Relaxed point defects in Ba3Zr2O7 (I4/mmm)

Each is one defect in a periodic cell, named by the atoms that it adds and removes. Nearby atoms may have rearranged, and its site needn't be the most stable one. Unless it was free, the lattice is the bulk crystal's, which may come from another functional.

One interstitial Na atom (Ba27NaO63Zr18), relaxed in r2SCAN with the lattice free:
109
Lattice="-12.6519 0 0 0 -12.6519 0 18.9778 18.9779 10.9051" pbc="T T T"
Ba 0 -4.193 0.007
O -10.54 -2.111 0.017
O -2.112 -2.111 0.017
Ba 0 -0.029 0.007
O -6.326 -8.437 2.075
O -2.144 -8.437 2.06
O 2.145 -8.437 2.06
O 0 -6.369 2.053
O -8.429 -6.324 2.097
Zr -6.326 -6.328 2.099
O -4.223 -6.324 2.097
Zr -2.133 -6.345 2.091
Zr 2.134 -6.345 2.091
O -6.326 -4.218 2.089
O -2.102 -4.226 2.116
O 2.102 -4.226 2.116
O -8.444 -2.111 2.148
Zr -6.326 -2.111 2.132
O -4.207 -2.111 2.148
O 0 -2.111 2.093
O -6.326 -0.004 2.089
O -2.102 0.004 2.116
O 2.102 0.004 2.116
O -8.429 2.102 2.097
Zr -6.326 2.106 2.099
O -4.223 2.102 2.097
Zr -2.133 2.124 2.091
O 0 2.148 2.053
Zr 2.134 2.124 2.091
Zr -2.09 -2.111 2.162
Zr 2.09 -2.111 2.162
Ba 0 -4.471 3.942
Ba 0 0.249 3.942
Ba -4.228 -4.232 4.04
Ba 4.228 -4.232 4.04
Ba -4.228 0.01 4.04
Ba 4.228 0.01 4.04
Ba -4.23 4.215 4.041
Ba 0 4.215 4.029
Ba 4.23 4.215 4.041
O 6.326 -2.111 4.219
O -2.077 2.132 4.196
O 2.078 2.132 4.196
O 6.326 2.108 4.201
O -2.077 6.298 4.196
O 2.078 6.298 4.196
O 6.326 6.322 4.201
O -2.016 -2.111 4.267
O 2.016 -2.111 4.267
Na 0 -2.111 5.446
O 0 -0.095 6.625
O 0 8.525 6.625
O 4.243 -0.033 6.697
O 8.409 -0.033 6.697
O 0 4.215 6.674
O 4.22 4.215 6.692
O 8.433 4.215 6.692
O 4.243 8.463 6.697
O 8.409 8.463 6.697
Ba 2.121 2.117 6.853
Ba 6.326 2.119 6.852
Ba 10.531 2.117 6.853
Ba 2.121 6.313 6.853
Ba 6.326 6.311 6.852
Ba 10.531 6.313 6.853
Ba 6.326 10.541 6.864
Ba 2.36 10.541 6.951
Ba 10.292 10.541 6.951
O 12.652 6.334 8.745
Zr 12.652 8.451 8.731
Zr 12.652 12.631 8.731
O 12.652 14.748 8.745
Zr 4.217 4.215 8.793
O 6.326 4.215 8.818
Zr 8.435 4.215 8.793
O 10.545 4.215 8.804
Zr 12.652 4.215 8.761
O 14.759 4.215 8.804
O 4.213 6.318 8.796
O 8.439 6.318 8.796
Zr 4.235 8.407 8.802
O 6.326 8.396 8.833
Zr 8.418 8.407 8.802
O 10.537 8.439 8.777
O 14.767 8.439 8.777
O 4.259 10.541 8.839
O 8.394 10.541 8.839
O 12.652 10.541 8.799
O 10.537 12.643 8.777
O 14.767 12.643 8.777
Zr 4.235 12.675 8.802
O 6.326 12.686 8.833
Zr 8.418 12.675 8.802
O 4.213 14.764 8.796
O 8.439 14.764 8.796
O 8.459 8.408 10.899
O 12.652 8.429 10.876
O 16.845 8.408 10.899
Ba 6.326 10.541 10.899
Ba 10.57 10.541 10.886
Ba 14.734 10.541 10.886
O 8.459 12.674 10.899
O 12.652 12.653 10.876
O 16.845 12.674 10.899
Ba 10.554 14.769 10.899
Ba 14.75 14.769 10.899
O 12.652 16.867 10.899
Ba 10.554 18.965 10.899
Ba 14.75 18.965 10.899
